Relaxed structures: P-3m1 TiSe2(0001) on Fm-3m BaTe(100)

12 cells of TiSe2(0001) on 5 of BaTe(100), with [11-20] along [001]; the film is strained by −1.0% and −4.8% in the plane and +2.3% along its normal. The learned potential PET-MAD placed the film on the substrate, for up to three pairs of terminations. DFT then relaxed up to 6 Å on each side of the interface, with the rest of the substrate held and the rest of the film rigid, and the same atoms of each slab alone.

The interface (30 Ba, 48 Se, 30 Te and 24 Ti atoms), relaxed in r2SCAN+rVV10:
132
Lattice="4.9642 4.9642 0 -14.8927 9.9285 0 0 0 43.2" pbc="T T F"
Te 0.005 0.005 6.597
Te -4.959 4.969 6.597
Te 0.005 4.969 6.597
Te -9.924 9.933 6.597
Te -4.959 9.933 6.597
Ba -2.476 2.485 6.676
Ba -7.44 7.449 6.676
Ba -2.476 7.449 6.676
Ba -12.404 12.414 6.676
Ba -7.44 12.414 6.676
Ba 0.006 0.006 10.077
Te -2.478 2.489 10.098
Te 2.486 2.489 10.098
Ba -4.958 4.97 10.077
Ba 0.007 4.97 10.077
Te -7.442 7.453 10.098
Te -2.478 7.453 10.098
Ba -9.922 9.934 10.077
Ba -4.958 9.934 10.077
Te -7.443 12.417 10.098
Te 0 0 13.599
Ba -2.482 2.482 13.599
Ba 2.482 2.482 13.599
Te -4.964 4.964 13.599
Te 0 4.964 13.599
Ba -7.446 7.446 13.599
Ba -2.482 7.446 13.599
Te -9.928 9.928 13.599
Te -4.964 9.928 13.599
Ba -7.446 12.411 13.599
Ba 0 0 17.11
Te -2.482 2.482 17.11
Te 2.482 2.482 17.11
Ba -4.964 4.964 17.11
Ba 0 4.964 17.11
Te -7.446 7.446 17.11
Te -2.482 7.446 17.11
Ba -9.928 9.928 17.11
Ba -4.964 9.928 17.11
Te -7.446 12.411 17.11
Ba -2.482 2.481 20.603
Te 0.001 4.963 20.613
Ba -7.446 7.445 20.602
Ba -2.482 7.447 20.625
Te -4.968 9.931 20.606
Ba -12.4 12.398 20.613
Ba -7.457 12.421 20.622
Te -0.007 0.004 20.655
Te -4.963 4.963 20.662
Te -9.921 9.921 20.663
Te -12.404 12.401 24.04
Te -2.476 2.474 24.063
Ba 0.018 4.943 24.103
Te -7.451 7.446 24.059
Te -2.483 7.451 24.076
Ba -4.983 9.944 24.09
Te -7.451 12.417 24.065
Ba -0.003 0.002 24.235
Ba -4.96 4.964 24.227
Ba -9.928 9.929 24.25
Se -11.179 11.262 27.347
Se -8.685 13.728 27.342
Se 0.395 2.179 27.358
Se 2.864 4.651 27.359
Se -0.443 5.488 27.434
Se -10.323 7.93 27.357
Se -4.528 9.576 27.431
Se -7.85 10.402 27.358
Se -2.911 2.991 27.454
Se -3.727 6.29 27.454
Se -7.02 7.099 27.455
Se -1.244 8.769 27.454
Ti -0.147 0.233 28.917
Ti 2.321 2.721 28.923
Ti -11.722 9.337 28.909
Ti -9.259 11.809 28.909
Ti -0.994 3.537 28.985
Ti -4.283 4.363 29.031
Ti -7.585 5.221 29.021
Ti 1.513 6.038 28.987
Ti -1.824 6.871 29.035
Ti -5.133 7.661 29.021
Ti -8.419 8.505 28.959
Ti -5.951 10.991 28.955
Se -1.524 1.606 30.516
Se 0.947 4.101 30.516
Se -9.021 6.609 30.529
Se -6.528 9.104 30.53
Se -9.835 9.915 30.491
Se -13.127 10.731 30.465
Se -7.354 12.403 30.465
Se -10.648 13.208 30.467
Se -2.357 4.937 30.566
Se -5.683 5.766 30.59
Se 0.107 7.406 30.567
Se -3.217 8.263 30.569
Se 0.363 2.204 33.557
Se -2.947 3.031 33.557
Se 2.845 4.686 33.557
Se -0.465 5.513 33.557
Se -3.774 6.34 33.557
Se -7.084 7.168 33.557
Se -10.393 7.995 33.557
Se -1.292 8.822 33.557
Se -4.602 9.65 33.557
Se -7.911 10.477 33.557
Se -11.221 11.305 33.557
Se -8.739 13.787 33.557
Ti -0.206 0.274 35.115
Ti 2.276 2.756 35.115
Ti -1.033 3.583 35.115
Ti -4.343 4.411 35.115
Ti -7.652 5.238 35.115
Ti 1.449 6.065 35.115
Ti -1.86 6.893 35.115
Ti -5.17 7.72 35.115
Ti -8.479 8.547 35.115
Ti -11.789 9.375 35.115
Ti -5.997 11.03 35.115
Ti -9.307 11.857 35.115
Se -1.593 1.675 36.672
Se 0.889 4.157 36.672
Se -2.42 4.985 36.672
Se -5.73 5.812 36.672
Se -9.039 6.64 36.672
Se 0.062 7.467 36.672
Se -3.248 8.294 36.672
Se -6.557 9.122 36.672
Se -9.867 9.949 36.672
Se -13.176 10.776 36.672
Se -7.385 12.431 36.672
Se -10.694 13.258 36.672

The strained slab of P-3m1 TiSe2(0001) alone (48 Se and 24 Ti atoms), relaxed in r2SCAN+rVV10:
72
Lattice="4.9642 4.9642 0 -14.8927 9.9285 0 0 0 22.4" pbc="T T F"
Se 0.437 2.139 6.494
Se -2.872 2.968 6.492
Se 2.908 4.625 6.492
Se -0.401 5.452 6.492
Se -3.71 6.281 6.491
Se -7.02 7.107 6.491
Se -10.33 7.935 6.492
Se -1.217 8.759 6.492
Se -4.527 9.588 6.492
Se -7.837 10.414 6.493
Se -11.147 11.242 6.494
Se -8.675 13.725 6.492
Ti -0.121 0.224 8.058
Ti 2.337 2.708 8.057
Ti -0.973 3.539 8.056
Ti -4.281 4.363 8.055
Ti -7.591 5.194 8.056
Ti 1.535 6.013 8.059
Ti -1.775 6.843 8.058
Ti -5.084 7.667 8.057
Ti -8.395 8.498 8.057
Ti -11.704 9.322 8.059
Ti -5.936 10.981 8.057
Ti -9.246 11.812 8.056
Se -1.532 1.62 9.614
Se 0.96 4.101 9.614
Se -2.349 4.927 9.613
Se -5.658 5.755 9.613
Se -8.967 6.581 9.614
Se 0.123 7.413 9.614
Se -3.186 8.239 9.614
Se -6.496 9.067 9.614
Se -9.805 9.893 9.614
Se -13.115 10.722 9.615
Se -7.313 12.374 9.614
Se -10.623 13.2 9.614
Se 0.392 2.185 12.677
Se -2.917 3.013 12.677
Se 2.874 4.667 12.677
Se -0.435 5.495 12.677
Se -3.745 6.322 12.677
Se -7.054 7.149 12.677
Se -10.364 7.977 12.677
Se -1.263 8.804 12.677
Se -4.572 9.632 12.677
Se -7.882 10.459 12.677
Se -11.191 11.286 12.677
Se -8.709 13.768 12.677
Ti -0.176 0.255 14.235
Ti 2.306 2.738 14.235
Ti -1.004 3.565 14.235
Ti -4.313 4.392 14.235
Ti -7.623 5.22 14.235
Ti 1.478 6.047 14.235
Ti -1.831 6.874 14.235
Ti -5.14 7.702 14.235
Ti -8.45 8.529 14.235
Ti -11.759 9.357 14.235
Ti -5.968 11.011 14.235
Ti -9.277 11.839 14.235
Se -1.563 1.657 15.792
Se 0.919 4.139 15.792
Se -2.391 4.966 15.792
Se -5.7 5.794 15.792
Se -9.01 6.621 15.792
Se 0.091 7.449 15.792
Se -3.218 8.276 15.792
Se -6.528 9.103 15.792
Se -9.837 9.931 15.792
Se -13.147 10.758 15.792
Se -7.355 12.413 15.792
Se -10.665 13.24 15.792
